Relaxed surfaces of Pd2RhTe2Sb (Pnma)

Miller indices refer to the conventional cell with roughly a = 5.7 Å, b = 4.1 Å, c = 21.8 Å. A slab's termination, or an adsorbate's site, needn't be the most stable one. Unless it was free, the lattice is the bulk crystal's, which may come from another functional.

A (001) slab (8 Pd, 4 Rh, 4 Sb and 8 Te atoms), relaxed in RPBE with the first 12 atoms held:
24
Lattice="4.1574 0 0 0 5.7368 0 0 0 35.042" pbc="T T F"
Te 3.118 1.434 6.014
Rh 1.039 0.037 7.196
Rh 1.039 2.832 7.196
Te 3.118 4.303 8.13
Te 1.039 1.434 9.461
Pd 3.118 2.877 10.719
Pd 3.118 5.728 10.719
Sb 1.039 4.303 11.952
Sb 3.118 1.434 13.1
Pd 1.039 0.008 14.333
Pd 1.039 2.86 14.333
Te 3.118 4.302 15.657
Te 1.039 1.434 16.87
Rh 3.118 0.001 17.992
Rh 3.118 2.867 17.992
Te 1.039 4.302 19.124
Te 3.118 1.434 20.362
Pd 1.039 0.003 21.699
Pd 1.039 2.865 21.7
Sb 3.118 4.303 22.834
Sb 1.039 1.434 24.139
Pd 3.118 2.871 25.178
Pd 3.118 5.734 25.179
Te 1.039 4.303 26.372

A (001) slab (8 Pd, 4 Rh, 4 Sb and 8 Te atoms), relaxed in RPBE with the first 12 atoms held:
24
Lattice="4.1574 0 0 0 5.7368 0 0 0 35.042" pbc="T T F"
Te 1.039 4.303 6.118
Pd 3.118 0.004 7.308
Pd 3.118 2.865 7.308
Sb 1.039 1.434 8.396
Sb 3.118 4.303 9.625
Pd 1.039 2.877 10.858
Pd 1.039 5.728 10.858
Te 3.118 1.434 12.182
Te 1.039 4.302 13.41
Rh 3.118 0 14.533
Rh 3.118 2.868 14.533
Te 1.039 1.434 15.657
Te 3.118 4.302 16.866
Pd 1.039 0.007 18.203
Pd 1.039 2.862 18.202
Sb 3.118 1.434 19.431
Sb 1.039 4.303 20.59
Pd 3.118 2.88 21.814
Pd 3.118 5.725 21.813
Te 1.039 1.434 23.069
Te 3.118 4.303 24.4
Rh 1.039 0.036 25.333
Rh 1.039 2.832 25.334
Te 3.118 1.434 26.512

A (001) slab with H added as an adsorbate (1 H, 16 Pd, 8 Rh, 8 Sb and 16 Te atoms), relaxed in RPBE with the first 24 atoms held:
49
Lattice="4.1574 5.7368 0 -4.1574 5.7368 0 0 0 35.042" pbc="T T F"
Te -3.118 4.303 6.118
Te 1.039 4.303 6.118
Pd -1.039 2.865 7.308
Pd -1.039 5.741 7.308
Pd 3.118 5.741 7.308
Pd -1.039 8.602 7.308
Sb 1.039 1.434 8.396
Sb 1.039 7.171 8.396
Sb -1.039 4.303 9.625
Sb 3.118 4.303 9.625
Pd 1.039 2.877 10.858
Pd -3.118 5.729 10.858
Pd 1.039 5.729 10.858
Pd 1.039 8.614 10.858
Te -1.039 1.434 12.182
Te -1.039 7.171 12.182
Te -3.118 4.303 13.41
Te 1.039 4.303 13.41
Rh -1.039 2.869 14.533
Rh -1.039 5.737 14.533
Rh 3.118 5.737 14.533
Rh -1.039 8.605 14.533
Te 1.039 1.434 15.657
Te 1.039 7.171 15.657
Te -1.05 4.303 16.876
Te -1.029 10.04 16.876
Pd 1.039 2.851 18.189
Pd 1.039 5.755 18.189
Pd -3.118 5.741 18.252
Pd 1.039 8.601 18.252
Sb -1.039 1.434 19.468
Sb -1.039 7.171 19.468
Sb -3.118 4.303 20.641
Sb 1.039 4.303 20.563
Pd -0.969 2.878 21.856
Pd -0.969 5.728 21.856
Pd 3.048 5.728 21.856
Pd -1.11 8.615 21.856
Te -3.118 7.103 23.119
Te 1.039 7.239 23.119
Te -0.975 4.303 24.413
Te 3.053 4.303 24.413
Rh 1.039 2.767 25.365
Rh 1.039 5.838 25.365
Rh -3.118 5.699 25.498
Rh 1.039 8.643 25.498
Te -1.039 1.434 26.615
H -3.118 4.303 26.586
Te -1.039 7.171 26.615

A (001) slab with H added as an adsorbate (1 H, 16 Pd, 8 Rh, 8 Sb and 16 Te atoms), relaxed in RPBE with the first 24 atoms held:
49
Lattice="4.1574 5.7368 0 -4.1574 5.7368 0 0 0 35.042" pbc="T T F"
Te -1.039 1.434 6.014
Te -1.039 7.171 6.014
Rh 1.039 2.832 7.196
Rh -3.118 5.774 7.196
Rh 1.039 5.774 7.196
Rh 1.039 8.569 7.196
Te -1.039 4.303 8.13
Te 3.118 4.303 8.13
Te 1.039 1.434 9.461
Te 1.039 7.171 9.461
Pd -1.039 2.877 10.719
Pd -1.039 5.729 10.719
Pd 3.118 5.729 10.719
Pd -1.039 8.614 10.719
Sb -3.118 4.303 11.952
Sb 1.039 4.303 11.952
Sb -1.039 1.434 13.1
Sb -1.039 7.171 13.1
Pd 1.039 2.86 14.333
Pd -3.118 5.746 14.333
Pd 1.039 5.746 14.333
Pd 1.039 8.597 14.333
Te -1.039 4.303 15.657
Te 3.118 4.303 15.657
Te -3.116 7.171 16.874
Te 1.038 7.171 16.874
Rh -1.039 2.867 17.998
Rh -1.039 5.737 18
Rh 3.118 5.739 17.998
Rh -1.039 8.606 18
Te -3.118 4.303 19.133
Te 1.039 4.303 19.133
Te -1.039 1.434 20.36
Te -1.039 7.171 20.373
Pd 1.008 2.869 21.724
Pd -3.149 5.736 21.724
Pd 1.071 5.736 21.724
Pd 1.071 8.606 21.724
Sb -1.039 4.327 22.869
Sb -1.039 10.015 22.869
Sb 0.992 1.434 24.137
Sb 1.086 7.171 24.137
Pd -1.039 2.906 25.209
Pd 3.118 5.699 25.209
Pd -1.039 5.776 25.298
Pd -1.039 8.567 25.298
H -1.039 7.171 26.344
Te -3.118 4.303 26.452
Te 1.039 4.303 26.452

A (001) slab with S added as an adsorbate (16 Pd, 8 Rh, 1 S, 8 Sb and 16 Te atoms), relaxed in RPBE with the first 24 atoms held:
49
Lattice="4.1574 5.7368 0 -4.1574 5.7368 0 0 0 35.042" pbc="T T F"
Te -3.118 4.303 6.118
Te 1.039 4.303 6.118
Pd -1.039 2.865 7.308
Pd -1.039 5.741 7.308
Pd 3.118 5.741 7.308
Pd -1.039 8.602 7.308
Sb 1.039 1.434 8.396
Sb 1.039 7.171 8.396
Sb -1.039 4.303 9.625
Sb 3.118 4.303 9.625
Pd 1.039 2.877 10.858
Pd -3.118 5.729 10.858
Pd 1.039 5.729 10.858
Pd 1.039 8.614 10.858
Te -1.039 1.434 12.182
Te -1.039 7.171 12.182
Te -3.118 4.303 13.41
Te 1.039 4.303 13.41
Rh -1.039 2.869 14.533
Rh -1.039 5.737 14.533
Rh 3.118 5.737 14.533
Rh -1.039 8.605 14.533
Te 1.039 1.434 15.657
Te 1.039 7.171 15.657
Te -1.03 4.303 16.875
Te 3.109 4.303 16.875
Pd 1.039 2.865 18.241
Pd 1.039 5.741 18.241
Pd -3.118 5.758 18.193
Pd 1.039 8.585 18.193
Sb -1.039 1.434 19.461
Sb -1.039 7.171 19.461
Sb -3.118 4.303 20.544
Sb 1.039 4.303 20.631
Pd -1.137 2.874 21.842
Pd -1.137 5.732 21.842
Pd 3.215 5.732 21.842
Pd -0.942 8.61 21.842
Te 1.039 1.556 23.135
Te 1.039 7.05 23.135
Te -1.167 4.303 24.388
Te -0.912 10.04 24.388
Rh -3.118 5.858 25.366
Rh 1.039 8.484 25.366
Rh 1.039 2.909 25.544
Rh 1.039 5.697 25.544
Te -1.039 1.434 26.642
Te -1.039 7.171 26.642
S 1.039 4.303 27.365

A (001) slab with S added as an adsorbate (16 Pd, 8 Rh, 1 S, 8 Sb and 16 Te atoms), relaxed in RPBE with the first 24 atoms held:
49
Lattice="4.1574 5.7368 0 -4.1574 5.7368 0 0 0 35.042" pbc="T T F"
Te -3.118 4.303 6.118
Te 1.039 4.303 6.118
Pd -1.039 2.865 7.308
Pd -1.039 5.741 7.308
Pd 3.118 5.741 7.308
Pd -1.039 8.602 7.308
Sb 1.039 1.434 8.396
Sb 1.039 7.171 8.396
Sb -1.039 4.303 9.625
Sb 3.118 4.303 9.625
Pd 1.039 2.877 10.858
Pd -3.118 5.729 10.858
Pd 1.039 5.729 10.858
Pd 1.039 8.614 10.858
Te -1.039 1.434 12.182
Te -1.039 7.171 12.182
Te -3.118 4.303 13.41
Te 1.039 4.303 13.41
Rh -1.039 2.869 14.533
Rh -1.039 5.737 14.533
Rh 3.118 5.737 14.533
Rh -1.039 8.605 14.533
Te 1.039 1.434 15.657
Te 1.039 7.171 15.657
Te -1.024 4.292 16.863
Te -1.024 10.05 16.863
Pd 1.062 2.859 18.219
Pd -3.095 5.747 18.219
Pd 1.066 5.747 18.216
Pd 1.066 8.595 18.216
Sb -1.012 7.171 19.446
Sb -1.013 1.434 19.46
Sb -3.076 4.301 20.582
Sb 1.081 4.304 20.582
Pd -0.995 2.898 21.836
Pd -0.994 5.737 21.805
Pd 3.162 5.708 21.836
Pd -0.994 8.605 21.805
Te 1.029 1.434 23.082
Te 1.134 7.171 23.108
Te -0.984 4.499 24.409
Te -0.984 9.844 24.409
Rh 0.958 2.849 25.356
Rh 1.22 5.738 25.359
Rh -3.2 5.757 25.356
Rh 1.22 8.604 25.359
Te -1 1.434 26.609
S -2.287 7.171 26.954
Te 0.164 7.171 27.275
